Relaxed structures from a DFT study of Ni(dmap) adsorbed on Ni/Si-terminated NiSi(111)

They can include metastable forms and reference structures, such as a clean host or a free molecule. Learned potentials proposed many of the starting structures, and made any amorphous part.

A slab (C5H12NNi43OSi48), relaxed in rev-vdW-DF2 with the first 51 atoms held:
110
Lattice="12.2077 0 0 -3.6401 9.4845 0 0 0 25" pbc="T T F"
Si 10.925 0.632 6
Si 5.643 3.794 6
Si 0.36 6.955 6
Ni 10.224 2.833 6.214
Ni 4.942 5.995 6.214
Ni -0.341 9.156 6.214
Si 5.426 0.475 6.349
Si 0.144 3.637 6.349
Si 7.069 6.798 6.349
Si 1.746 1.488 6.425
Si 8.671 4.65 6.425
Si 3.389 7.811 6.425
Ni 3.874 2.291 6.56
Ni -1.409 5.453 6.56
Ni 5.516 8.614 6.56
Si 8.455 1.331 6.774
Si 3.172 4.492 6.774
Si -2.11 7.654 6.774
Ni 6.365 2.25 7.511
Ni 1.083 5.412 7.511
Ni 8.008 8.573 7.511
Ni -0.119 1.743 7.78
Ni 6.806 4.905 7.78
Ni 1.523 8.066 7.78
Si 9.998 2.662 8.517
Si 4.716 5.824 8.517
Si -0.567 8.985 8.517
Ni 2.372 1.702 8.731
Ni 9.297 4.863 8.731
Ni 4.015 8.025 8.731
Si 6.102 0.357 8.942
Si 4.499 2.505 8.866
Si 0.82 3.518 8.942
Si -0.783 5.667 8.866
Si 7.745 6.68 8.942
Si 6.142 8.828 8.866
Ni 8.229 1.16 9.077
Ni 2.947 4.321 9.077
Ni -2.336 7.483 9.077
Si 0.603 0.2 9.291
Si 7.528 3.361 9.291
Si 2.246 6.522 9.291
Ni 10.721 1.119 10.028
Ni 5.438 4.28 10.028
Ni 0.156 7.441 10.028
Ni 4.236 0.612 10.296
Ni -1.046 3.773 10.296
Ni 5.879 6.934 10.296
Si 2.147 1.531 11.033
Si 9.072 4.692 11.033
Si 3.789 7.854 11.033
Ni 6.721 0.56 11.246
Ni 1.428 3.732 11.242
Ni 8.373 6.876 11.236
Si 8.866 1.349 11.428
Si 3.576 4.503 11.41
Si -0.114 5.555 11.439
Si -1.7 7.686 11.432
Si 5.183 2.37 11.483
Si 6.816 8.685 11.486
Ni 0.388 0 11.584
Ni 7.323 3.167 11.589
Ni 2.026 6.341 11.575
Si -0.316 2.214 11.736
Si 6.609 5.383 11.793
Si 1.311 8.555 11.796
Ni 4.496 6.29 12.531
Ni 9.771 3.133 12.62
Ni -0.81 9.479 12.606
Ni 3.303 2.612 12.813
Ni -1.984 5.762 12.838
Ni 4.93 8.919 12.853
Si 6.534 0.275 13.646
Si 1.269 3.469 13.597
Ni 0.475 5.68 13.645
Si 8.201 6.572 13.634
Ni 5.732 2.501 13.714
Ni 7.359 8.798 13.726
Ni -0.48 1.795 13.875
Si 2.604 6.37 13.931
Si 9.518 1.196 14.006
Si 7.86 3.195 13.962
Si 4.227 4.39 14.033
Ni 6.43 5.004 13.986
Si -1.036 7.505 14.034
Ni 1.155 8.181 13.982
Si -2.714 9.389 13.987
Si -1.074 4.095 14.23
Si 4.172 0.937 14.349
Si 5.828 7.202 14.253
Ni 2.059 1.689 14.8
O -1.206 3.953 15.9
H 0.839 4.234 16.134
H -0.475 1.742 16.586
C -0.022 3.858 16.721
N 1.618 1.851 16.802
H 2.679 3.693 16.98
H -2.735 9.344 16.973
C 0.247 2.386 17.111
H 2.671 0.049 17.172
H 3.638 2.229 17.293
C 1.694 0.494 17.401
C 2.657 2.697 17.442
H -0.386 5.801 17.582
C -0.228 4.768 17.921
H 0.085 2.257 18.2
H 1.557 0.554 18.498
H 2.456 2.796 18.526
H -1.111 4.447 18.495
H 0.651 4.744 18.584

A slab (C5H12NNi43OSi48), relaxed in rev-vdW-DF2 with the first 51 atoms held:
110
Lattice="12.2077 0 0 -3.6401 9.4845 0 0 0 25" pbc="T T F"
Si 10.925 0.632 6
Si 5.643 3.794 6
Si 0.36 6.955 6
Ni 10.224 2.833 6.214
Ni 4.942 5.995 6.214
Ni -0.341 9.156 6.214
Si 5.426 0.475 6.349
Si 0.144 3.637 6.349
Si 7.069 6.798 6.349
Si 1.746 1.488 6.425
Si 8.671 4.65 6.425
Si 3.389 7.811 6.425
Ni 3.874 2.291 6.56
Ni -1.409 5.453 6.56
Ni 5.516 8.614 6.56
Si 8.455 1.331 6.774
Si 3.172 4.492 6.774
Si -2.11 7.654 6.774
Ni 6.365 2.25 7.511
Ni 1.083 5.412 7.511
Ni 8.008 8.573 7.511
Ni -0.119 1.743 7.78
Ni 6.806 4.905 7.78
Ni 1.523 8.066 7.78
Si 9.998 2.662 8.517
Si 4.716 5.824 8.517
Si -0.567 8.985 8.517
Ni 2.372 1.702 8.731
Ni 9.297 4.863 8.731
Ni 4.015 8.025 8.731
Si 6.102 0.357 8.942
Si 4.499 2.505 8.866
Si 0.82 3.518 8.942
Si -0.783 5.667 8.866
Si 7.745 6.68 8.942
Si 6.142 8.828 8.866
Ni 8.229 1.16 9.077
Ni 2.947 4.321 9.077
Ni -2.336 7.483 9.077
Si 0.603 0.2 9.291
Si 7.528 3.361 9.291
Si 2.246 6.522 9.291
Ni 10.721 1.119 10.028
Ni 5.438 4.28 10.028
Ni 0.156 7.441 10.028
Ni 4.236 0.612 10.296
Ni -1.046 3.773 10.296
Ni 5.879 6.934 10.296
Si 2.147 1.531 11.033
Si 9.072 4.692 11.033
Si 3.789 7.854 11.033
Ni 6.732 0.569 11.225
Ni 1.433 3.714 11.237
Ni 8.363 6.878 11.213
Si 8.867 1.356 11.409
Si 3.571 4.512 11.408
Si -1.718 7.67 11.405
Si 5.179 2.376 11.471
Si -0.115 5.53 11.488
Si 6.811 8.687 11.479
Ni 7.311 3.172 11.575
Ni 2.022 6.34 11.589
Ni -3.257 9.483 11.578
Si -0.334 2.227 11.811
Si 6.605 5.386 11.791
Si 1.349 8.56 11.774
Ni 4.49 6.298 12.546
Ni 9.773 3.15 12.551
Ni -0.835 9.438 12.603
Ni 3.296 2.621 12.804
Ni 4.937 8.946 12.843
Ni -1.991 5.79 12.871
Si 6.557 0.298 13.624
Si 1.262 3.495 13.634
Si 8.16 6.581 13.598
Ni 5.741 2.526 13.692
Ni 0.463 5.682 13.742
Ni 7.349 8.866 13.709
Si 0.883 0.137 13.948
Si 7.869 3.246 13.942
Si 9.471 1.251 14.035
Ni -0.554 1.926 14.032
Si 4.221 4.392 14.032
Ni 6.41 5.024 13.982
Si 2.601 6.351 13.958
Si -0.928 7.495 13.971
Ni 1.207 8.194 13.963
Si 4.211 0.943 14.254
Si -1.134 4.124 14.285
Si 5.836 7.242 14.255
Ni 2.154 1.747 14.824
O -2.017 8.35 15.151
C -2.213 8.354 16.593
H 9.695 6.215 16.661
H -3.286 8.574 16.731
H -0.119 1.184 16.85
N 2.007 1.353 16.829
H -0.287 9.228 16.949
H -0.835 6.724 16.995
H 4.03 1.927 17.138
H 0.509 2.818 17.101
H 2.855 3.27 17.156
C -1.894 6.979 17.154
C -1.335 9.432 17.222
C 0.675 1.76 17.34
C 3.028 2.23 17.465
H -2.105 6.956 18.233
H -1.431 9.35 18.324
H 0.629 1.614 18.437
H 2.957 2.16 18.567

A slab (C5H12NNi43OSi48), relaxed in rev-vdW-DF2 with the first 51 atoms held:
110
Lattice="12.2077 0 0 -3.6401 9.4845 0 0 0 25" pbc="T T F"
Si 10.925 0.632 6
Si 5.643 3.794 6
Si 0.36 6.955 6
Ni 10.224 2.833 6.214
Ni 4.942 5.995 6.214
Ni -0.341 9.156 6.214
Si 5.426 0.475 6.349
Si 0.144 3.637 6.349
Si 7.069 6.798 6.349
Si 1.746 1.488 6.425
Si 8.671 4.65 6.425
Si 3.389 7.811 6.425
Ni 3.874 2.291 6.56
Ni -1.409 5.453 6.56
Ni 5.516 8.614 6.56
Si 8.455 1.331 6.774
Si 3.172 4.492 6.774
Si -2.11 7.654 6.774
Ni 6.365 2.25 7.511
Ni 1.083 5.412 7.511
Ni 8.008 8.573 7.511
Ni -0.119 1.743 7.78
Ni 6.806 4.905 7.78
Ni 1.523 8.066 7.78
Si 9.998 2.662 8.517
Si 4.716 5.824 8.517
Si -0.567 8.985 8.517
Ni 2.372 1.702 8.731
Ni 9.297 4.863 8.731
Ni 4.015 8.025 8.731
Si 6.102 0.357 8.942
Si 4.499 2.505 8.866
Si 0.82 3.518 8.942
Si -0.783 5.667 8.866
Si 7.745 6.68 8.942
Si 6.142 8.828 8.866
Ni 8.229 1.16 9.077
Ni 2.947 4.321 9.077
Ni -2.336 7.483 9.077
Si 0.603 0.2 9.291
Si 7.528 3.361 9.291
Si 2.246 6.522 9.291
Ni 10.721 1.119 10.028
Ni 5.438 4.28 10.028
Ni 0.156 7.441 10.028
Ni 4.236 0.612 10.296
Ni -1.046 3.773 10.296
Ni 5.879 6.934 10.296
Si 2.147 1.531 11.033
Si 9.072 4.692 11.033
Si 3.789 7.854 11.033
Ni 6.714 0.572 11.229
Ni 1.449 3.713 11.236
Ni 8.364 6.883 11.244
Si 8.86 1.345 11.408
Si 5.169 2.393 11.449
Si 3.583 4.521 11.433
Si -1.7 7.672 11.425
Si -0.108 5.523 11.486
Si 6.828 8.694 11.482
Ni 0.399 0.005 11.588
Ni 7.305 3.181 11.579
Ni 2.034 6.318 11.582
Si 1.33 8.535 11.731
Si -0.317 2.222 11.794
Si 6.592 5.395 11.796
Ni 9.775 3.13 12.534
Ni 4.468 6.322 12.607
Ni -0.788 9.455 12.621
Ni 3.301 2.597 12.849
Ni 4.949 8.939 12.806
Ni -1.997 5.757 12.851
Si 6.556 0.323 13.566
Si 1.275 3.41 13.634
Si 8.171 6.6 13.643
Ni 5.75 2.524 13.673
Ni 0.437 5.638 13.725
Ni 7.372 8.824 13.714
Si 7.885 3.219 13.932
Ni 1.165 8.12 13.869
Si 0.935 0.036 13.957
Si 9.506 1.23 14.041
Ni -0.498 1.843 13.988
Si 4.241 4.355 14.029
Ni 6.434 5.027 13.981
Si 2.571 6.233 14.011
Si -1.048 7.517 13.994
Si 4.233 0.922 14.237
Si -1.098 4.043 14.253
Si 5.797 7.265 14.356
Ni 3.676 8.05 14.795
O 4.03 0.538 15.853
H 6.82 1.095 16.244
H 5.169 2.905 16.744
H 1.261 7.572 16.783
N 3.161 8.521 16.773
C 6.313 0.453 16.981
C 4.806 0.779 17.032
H 5.166 9.135 17.122
H 2.637 6.533 17.234
C 2.208 7.539 17.338
H 4.855 7.396 17.378
C 4.65 2.241 17.453
H 3.583 2.503 17.457
C 4.447 8.405 17.516
H 4.336 0.141 17.8
H 6.674 0.765 17.98
H 2.024 7.744 18.41
H 5.058 2.41 18.46
H 4.283 8.599 18.594

A slab (C5H12NNi43OSi48), relaxed in rev-vdW-DF2 with the first 51 atoms held:
110
Lattice="12.2077 0 0 -3.6401 9.4845 0 0 0 25" pbc="T T F"
Si 10.925 0.632 6
Si 5.643 3.794 6
Si 0.36 6.955 6
Ni 10.224 2.833 6.214
Ni 4.942 5.995 6.214
Ni -0.341 9.156 6.214
Si 5.426 0.475 6.349
Si 0.144 3.637 6.349
Si 7.069 6.798 6.349
Si 1.746 1.488 6.425
Si 8.671 4.65 6.425
Si 3.389 7.811 6.425
Ni 3.874 2.291 6.56
Ni -1.409 5.453 6.56
Ni 5.516 8.614 6.56
Si 8.455 1.331 6.774
Si 3.172 4.492 6.774
Si -2.11 7.654 6.774
Ni 6.365 2.25 7.511
Ni 1.083 5.412 7.511
Ni 8.008 8.573 7.511
Ni -0.119 1.743 7.78
Ni 6.806 4.905 7.78
Ni 1.523 8.066 7.78
Si 9.998 2.662 8.517
Si 4.716 5.824 8.517
Si -0.567 8.985 8.517
Ni 2.372 1.702 8.731
Ni 9.297 4.863 8.731
Ni 4.015 8.025 8.731
Si 6.102 0.357 8.942
Si 4.499 2.505 8.866
Si 0.82 3.518 8.942
Si -0.783 5.667 8.866
Si 7.745 6.68 8.942
Si 6.142 8.828 8.866
Ni 8.229 1.16 9.077
Ni 2.947 4.321 9.077
Ni -2.336 7.483 9.077
Si 0.603 0.2 9.291
Si 7.528 3.361 9.291
Si 2.246 6.522 9.291
Ni 10.721 1.119 10.028
Ni 5.438 4.28 10.028
Ni 0.156 7.441 10.028
Ni 4.236 0.612 10.296
Ni -1.046 3.773 10.296
Ni 5.879 6.934 10.296
Si 2.147 1.531 11.033
Si 9.072 4.692 11.033
Si 3.789 7.854 11.033
Ni 6.732 0.56 11.217
Ni 8.363 6.873 11.246
Ni 1.417 3.725 11.274
Si 8.871 1.354 11.427
Si 3.571 4.493 11.417
Si -0.113 5.548 11.441
Si -1.714 7.684 11.411
Si 5.169 2.361 11.506
Si 6.817 8.686 11.505
Ni 0.378 0.014 11.575
Ni 7.309 3.166 11.57
Ni 2.03 6.335 11.574
Si -0.333 2.219 11.768
Si 6.591 5.377 11.793
Si 1.334 8.557 11.789
Ni 4.48 6.296 12.534
Ni 9.744 3.149 12.623
Ni -0.79 9.465 12.558
Ni -1.988 5.772 12.822
Ni 3.269 2.61 12.869
Ni 4.918 8.936 12.852
Si 6.555 0.335 13.619
Ni 0.469 5.673 13.642
Si 8.149 6.559 13.622
Ni 5.696 2.545 13.739
Si 1.231 3.425 13.671
Ni 7.35 8.855 13.745
Si 0.943 0.143 13.912
Ni -0.535 1.881 13.936
Si 7.817 3.247 13.929
Si 2.587 6.362 13.942
Si 9.481 1.221 14.021
Si 4.182 4.406 14.034
Ni 6.374 5.043 13.993
Si -0.98 7.519 13.992
Ni 1.183 8.195 13.984
Si 4.188 0.91 14.281
Si -1.124 4.147 14.279
Si 5.802 7.248 14.252
Ni -2.865 7.732 15.11
O -1.425 4.168 15.918
H 8.933 5.108 15.924
C 9.712 4.785 16.644
H 8.744 2.889 17.023
H -0.933 6.226 17.015
N -2.749 7.273 17.095
H 7.557 6.325 17.162
H -1.058 8.529 17.329
C -1.959 6.039 17.363
H 7.538 8.079 17.449
C 9.13 3.747 17.591
C 8.091 7.151 17.648
H -2.635 9.338 17.552
C -2.068 8.418 17.746
H 8.304 4.174 18.18
H 9.907 3.39 18.284
H -1.926 5.875 18.46
H 8.131 6.974 18.741
H -2 8.254 18.839

A slab (C5H12NNi43OSi48), relaxed in rev-vdW-DF2 with the first 51 atoms held:
110
Lattice="12.2077 0 0 -3.6401 9.4845 0 0 0 25" pbc="T T F"
Si 10.925 0.632 6
Si 5.643 3.794 6
Si 0.36 6.955 6
Ni 10.224 2.833 6.214
Ni 4.942 5.995 6.214
Ni -0.341 9.156 6.214
Si 5.426 0.475 6.349
Si 0.144 3.637 6.349
Si 7.069 6.798 6.349
Si 1.746 1.488 6.425
Si 8.671 4.65 6.425
Si 3.389 7.811 6.425
Ni 3.874 2.291 6.56
Ni -1.409 5.453 6.56
Ni 5.516 8.614 6.56
Si 8.455 1.331 6.774
Si 3.172 4.492 6.774
Si -2.11 7.654 6.774
Ni 6.365 2.25 7.511
Ni 1.083 5.412 7.511
Ni 8.008 8.573 7.511
Ni -0.119 1.743 7.78
Ni 6.806 4.905 7.78
Ni 1.523 8.066 7.78
Si 9.998 2.662 8.517
Si 4.716 5.824 8.517
Si -0.567 8.985 8.517
Ni 2.372 1.702 8.731
Ni 9.297 4.863 8.731
Ni 4.015 8.025 8.731
Si 6.102 0.357 8.942
Si 4.499 2.505 8.866
Si 0.82 3.518 8.942
Si -0.783 5.667 8.866
Si 7.745 6.68 8.942
Si 6.142 8.828 8.866
Ni 8.229 1.16 9.077
Ni 2.947 4.321 9.077
Ni -2.336 7.483 9.077
Si 0.603 0.2 9.291
Si 7.528 3.361 9.291
Si 2.246 6.522 9.291
Ni 10.721 1.119 10.028
Ni 5.438 4.28 10.028
Ni 0.156 7.441 10.028
Ni 4.236 0.612 10.296
Ni -1.046 3.773 10.296
Ni 5.879 6.934 10.296
Si 2.147 1.531 11.033
Si 9.072 4.692 11.033
Si 3.789 7.854 11.033
Ni 1.442 3.726 11.222
Ni 8.378 6.887 11.205
Ni 6.71 0.559 11.258
Si 8.856 1.332 11.414
Si 5.174 2.38 11.44
Si 3.574 4.53 11.405
Si -1.696 7.691 11.42
Si -0.107 5.535 11.489
Ni 2.023 6.326 11.542
Si 6.817 8.687 11.496
Ni 0.381 0.015 11.588
Ni 7.322 3.173 11.579
Si -0.309 2.231 11.788
Si 6.616 5.395 11.77
Si 1.294 8.542 11.8
Ni 9.789 3.131 12.523
Ni 2.795 0.005 12.613
Ni 4.442 6.248 12.704
Ni 3.319 2.661 12.801
Ni -1.988 5.76 12.839
Ni 4.928 8.916 12.857
Si 6.534 0.237 13.647
Ni 5.792 2.497 13.644
Si 1.28 3.496 13.623
Si 8.214 6.645 13.594
Ni 0.464 5.713 13.731
Ni 7.337 8.853 13.742
Si 2.526 6.644 13.839
Ni 6.529 5.001 13.944
Si 9.509 1.238 14.023
Ni -0.507 1.876 13.974
Si 7.914 3.167 13.96
Si -1.113 7.534 14.029
Ni 1.038 8.284 14.003
Si -2.747 9.461 14.015
Si 4.357 4.289 14.104
Si 4.194 1.021 14.247
Si -1.091 4.082 14.241
Si 5.877 7.205 14.293
Ni 2.119 1.697 14.792
O 3.761 4.51 15.661
H 4.503 2.725 16.423
N 2.06 1.84 16.826
H 0.028 2.459 16.806
C 3.934 3.613 16.763
H 0.277 0.711 17.027
H 1.819 3.932 16.96
H -1.134 9.276 17.118
H 3.915 0.869 17.227
C 0.657 1.704 17.295
C 2.554 3.178 17.283
H 5.7 4.67 17.409
C 2.853 0.768 17.48
C 4.742 4.338 17.832
H 4.196 5.225 18.188
H 0.614 1.834 18.393
H 2.562 3.161 18.391
H 2.728 0.823 18.578
H 4.94 3.675 18.689
